Relaxed point defects in Co7NiSi16 (Fm-3m)

Each is one defect in a periodic cell, named by the atoms that it adds and removes. Nearby atoms may have rearranged, and its site needn't be the most stable one. Unless it was free, the lattice is the bulk crystal's, which may come from another functional.

One Co vacancy (Co27Ni4Si64), relaxed in r2SCAN:
95
Lattice="0 10.6393 0 -10.6393 0 0 0 0 10.6393" pbc="T T T"
Ni -5.32 0 0
Co -8.009 2.63 0
Co -2.63 2.63 0
Co -5.32 5.32 0
Ni 0 5.32 0
Co -8.009 8.009 0
Co -2.63 8.009 0
Si -9.332 1.307 1.307
Si -6.654 1.349 1.349
Si -3.985 1.349 1.349
Si -1.307 1.307 1.307
Si -9.291 3.985 1.349
Si -6.655 3.984 1.32
Si -3.984 3.984 1.32
Si -1.349 3.985 1.349
Si -9.291 6.654 1.349
Si -6.655 6.655 1.32
Si -3.984 6.655 1.32
Si -1.349 6.654 1.349
Si -9.332 9.332 1.307
Si -6.654 9.291 1.349
Si -3.985 9.291 1.349
Si -1.307 9.332 1.307
Co -8.009 0 2.63
Co -2.63 0 2.63
Co 0 2.63 2.63
Co 0 8.009 2.63
Co -5.32 2.66 2.66
Co -7.979 5.32 2.66
Co -2.66 5.32 2.66
Co -5.32 7.979 2.66
Si -9.291 1.349 3.985
Si -6.655 1.32 3.984
Si -3.984 1.32 3.984
Si -1.349 1.349 3.985
Si -9.32 3.984 3.984
Si -6.663 3.976 3.976
Si -3.976 3.976 3.976
Si -1.32 3.984 3.984
Si -9.32 6.655 3.984
Si -6.663 6.663 3.976
Si -3.976 6.663 3.976
Si -1.32 6.655 3.984
Si -9.291 9.291 3.985
Si -6.655 9.32 3.984
Si -3.984 9.32 3.984
Si -1.349 9.291 3.985
Co -5.32 0 5.32
Ni 0 0 5.32
Co -7.979 2.66 5.32
Co -2.66 2.66 5.32
Ni -5.32 5.32 5.32
Co 0 5.32 5.32
Co -7.979 7.979 5.32
Co -2.66 7.979 5.32
Si -9.291 1.349 6.654
Si -6.655 1.32 6.655
Si -3.984 1.32 6.655
Si -1.349 1.349 6.654
Si -9.32 3.984 6.655
Si -6.663 3.976 6.663
Si -3.976 3.976 6.663
Si -1.32 3.984 6.655
Si -9.32 6.655 6.655
Si -6.663 6.663 6.663
Si -3.976 6.663 6.663
Si -1.32 6.655 6.655
Si -9.291 9.291 6.654
Si -6.655 9.32 6.655
Si -3.984 9.32 6.655
Si -1.349 9.291 6.654
Co -8.009 0 8.009
Co -2.63 0 8.009
Co 0 2.63 8.009
Co -5.32 2.66 7.979
Co -7.979 5.32 7.979
Co -2.66 5.32 7.979
Co -5.32 7.979 7.979
Co 0 8.009 8.009
Si -9.332 1.307 9.332
Si -6.654 1.349 9.291
Si -3.985 1.349 9.291
Si -1.307 1.307 9.332
Si -9.291 3.985 9.291
Si -6.655 3.984 9.32
Si -3.984 3.984 9.32
Si -1.349 3.985 9.291
Si -9.291 6.654 9.291
Si -6.655 6.655 9.32
Si -3.984 6.655 9.32
Si -1.349 6.654 9.291
Si -9.332 9.332 9.332
Si -6.654 9.291 9.291
Si -3.985 9.291 9.291
Si -1.307 9.332 9.332

One Ni vacancy (Co28Ni3Si64), relaxed in r2SCAN:
95
Lattice="0 10.6393 0 -10.6393 0 0 0 0 10.6393" pbc="T T T"
Ni -5.32 0 0
Co 0 0 0
Co -7.979 2.66 0
Co -2.66 2.66 0
Co -5.32 5.32 0
Ni 0 5.32 0
Co -7.979 7.979 0
Co -2.66 7.979 0
Si -9.314 1.326 1.326
Si -1.326 1.326 1.326
Si -6.65 3.989 1.32
Si -3.989 3.989 1.32
Si -6.65 6.65 1.32
Si -3.989 6.65 1.32
Si -9.314 9.314 1.326
Si -1.326 9.314 1.326
Si -6.658 1.353 1.353
Si -3.981 1.353 1.353
Si -9.286 3.981 1.353
Si -1.353 3.981 1.353
Si -9.286 6.658 1.353
Si -1.353 6.658 1.353
Si -6.658 9.286 1.353
Si -3.981 9.286 1.353
Co -7.979 0 2.66
Co -2.66 0 2.66
Co -5.32 2.685 2.685
Co 0 2.66 2.66
Co -7.954 5.32 2.685
Co -2.685 5.32 2.685
Co -5.32 7.954 2.685
Co 0 7.979 2.66
Si -6.65 1.32 3.989
Si -3.989 1.32 3.989
Si -9.286 1.353 3.981
Si -1.353 1.353 3.981
Si -9.319 3.989 3.989
Si -6.631 4.008 4.008
Si -4.008 4.008 4.008
Si -1.32 3.989 3.989
Si -6.631 6.631 4.008
Si -4.008 6.631 4.008
Si -9.319 6.65 3.989
Si -1.32 6.65 3.989
Si -9.286 9.286 3.981
Si -6.65 9.319 3.989
Si -3.989 9.319 3.989
Si -1.353 9.286 3.981
Co -5.32 0 5.32
Ni 0 0 5.32
Co -7.954 2.685 5.32
Co -2.685 2.685 5.32
Co 0 5.32 5.32
Co -7.954 7.954 5.32
Co -2.685 7.954 5.32
Si -6.631 4.008 6.631
Si -4.008 4.008 6.631
Si -6.631 6.631 6.631
Si -4.008 6.631 6.631
Si -6.65 1.32 6.65
Si -3.989 1.32 6.65
Si -9.286 1.353 6.658
Si -1.353 1.353 6.658
Si -9.319 3.989 6.65
Si -1.32 3.989 6.65
Si -9.319 6.65 6.65
Si -1.32 6.65 6.65
Si -9.286 9.286 6.658
Si -6.65 9.319 6.65
Si -3.989 9.319 6.65
Si -1.353 9.286 6.658
Co -7.979 0 7.979
Co -2.66 0 7.979
Co -5.32 2.685 7.954
Co 0 2.66 7.979
Co -7.954 5.32 7.954
Co -2.685 5.32 7.954
Co -5.32 7.954 7.954
Co 0 7.979 7.979
Si -9.314 1.326 9.314
Si -1.326 1.326 9.314
Si -6.658 1.353 9.286
Si -3.981 1.353 9.286
Si -9.286 3.981 9.286
Si -6.65 3.989 9.319
Si -3.989 3.989 9.319
Si -1.353 3.981 9.286
Si -9.286 6.658 9.286
Si -6.65 6.65 9.319
Si -3.989 6.65 9.319
Si -1.353 6.658 9.286
Si -9.314 9.314 9.314
Si -6.658 9.286 9.286
Si -3.981 9.286 9.286
Si -1.326 9.314 9.314

One Si vacancy (Co28Ni4Si63), relaxed in r2SCAN:
95
Lattice="0 10.6393 0 -10.6393 0 0 0 0 10.6393" pbc="T T T"
Co -5.34 5.3 0.007
Co -2.64 7.999 0.004
Co -10.562 0.077 0.077
Co -8.049 2.591 0.063
Si -6.633 1.347 1.347
Si -3.978 1.344 1.344
Si -1.366 1.327 1.327
Si -9.292 4.007 1.347
Si -6.666 3.973 1.336
Si -3.991 3.995 1.328
Si -1.327 3.958 1.334
Si -6.645 6.648 1.328
Si -3.992 6.647 1.325
Si -9.295 6.661 1.344
Si -1.347 6.665 1.343
Si -9.312 9.274 1.327
Si -6.682 9.313 1.334
Si -3.974 9.293 1.343
Si -1.309 9.33 1.335
Co -8.049 0.063 2.591
Co -10.577 2.591 2.591
Co -5.304 2.67 2.67
Co -7.969 5.335 2.67
Co -2.64 5.303 2.653
Co -5.336 7.999 2.653
Co -0.009 7.963 2.668
Co -2.677 10.63 2.668
Si -1.28 3.944 3.944
Si -6.695 9.359 3.944
Si -9.292 1.347 4.007
Si -6.666 1.336 3.973
Si -3.991 1.328 3.995
Si -1.327 1.334 3.958
Si -9.303 3.973 3.973
Si -6.658 3.981 3.981
Si -3.962 3.982 3.982
Si -9.311 6.648 3.995
Si -1.334 6.637 4
Si -6.658 6.677 3.982
Si -3.976 6.663 3.958
Si -9.305 9.313 3.958
Si -4.002 9.306 4
Si -1.351 9.288 3.979
Co -5.34 0.007 5.3
Co -7.969 2.67 5.335
Co -2.64 2.653 5.303
Co -10.632 5.3 5.3
Ni -5.315 5.325 5.325
Co -7.986 7.999 5.303
Co -2.664 7.975 5.324
Ni -0.009 10.631 5.335
Si -6.645 1.328 6.648
Si -3.992 1.325 6.647
Si -9.311 3.995 6.648
Si -1.334 4 6.637
Si -9.314 6.647 6.647
Si -1.308 6.647 6.647
Si -6.64 9.306 6.637
Si -3.993 9.331 6.647
Si -9.295 1.344 6.661
Si -1.347 1.343 6.665
Si -6.658 3.982 6.677
Si -3.976 3.958 6.663
Si -6.681 6.663 6.663
Si -3.973 6.666 6.666
Si -9.296 9.293 6.665
Si -1.351 9.289 6.674
Co -2.64 0.004 7.999
Co -5.336 2.653 7.999
Co -0.009 2.668 7.963
Co -7.986 5.303 7.999
Co -2.664 5.324 7.975
Co -10.635 7.999 7.999
Co -5.315 7.975 7.975
Co -7.972 10.63 7.963
Si -9.312 1.327 9.274
Si -6.682 1.334 9.313
Si -3.974 1.343 9.293
Si -1.309 1.335 9.33
Si -9.305 3.958 9.313
Si -4.002 4 9.306
Si -1.351 3.979 9.288
Si -6.64 6.637 9.306
Si -3.993 6.647 9.331
Si -9.296 6.665 9.293
Si -1.351 6.674 9.289
Si -9.304 9.33 9.33
Si -6.66 9.288 9.288
Si -3.966 9.289 9.289
Si -6.695 3.944 9.359
Si -1.274 9.366 9.366
Co -2.677 2.668 10.63
Ni -0.009 5.335 10.631
Co -7.972 7.963 10.63
Ni -5.304 10.631 10.631
